Relaxed structures from a DFT study of a free-standing 2.38 nm thick (111) film of Au (Fm-3m); 10 atomic layers

They can include metastable forms, forms that only their symmetry keeps from distorting, and reference structures, such as a clean host or a free molecule. Many lattices were held, and may come from another functional.

A film (10 Au atoms), relaxed in PBEsol:
10
Lattice="2.9184 0 0 1.4592 2.5274 0 0 0 36.4" pbc="T T F"
Au 0 0 7.756
Au 2.918 1.685 10.1
Au 1.459 0.842 12.406
Au 0 0 14.721
Au 2.918 1.685 17.038
Au 1.459 0.842 19.362
Au 0 0 21.679
Au 2.918 1.685 23.994
Au 1.459 0.842 26.3
Au 0 0 28.644

A film (10 Au atoms), relaxed in r2SCAN:
10
Lattice="2.9184 0 0 1.4592 2.5274 0 0 0 36.4" pbc="T T F"
Au 0 0 7.478
Au 2.918 1.685 9.897
Au 1.459 0.842 12.263
Au 0 0 14.633
Au 2.918 1.685 17.013
Au 1.459 0.842 19.387
Au 0 0 21.767
Au 2.918 1.685 24.137
Au 1.459 0.842 26.503
Au 0 0 28.922
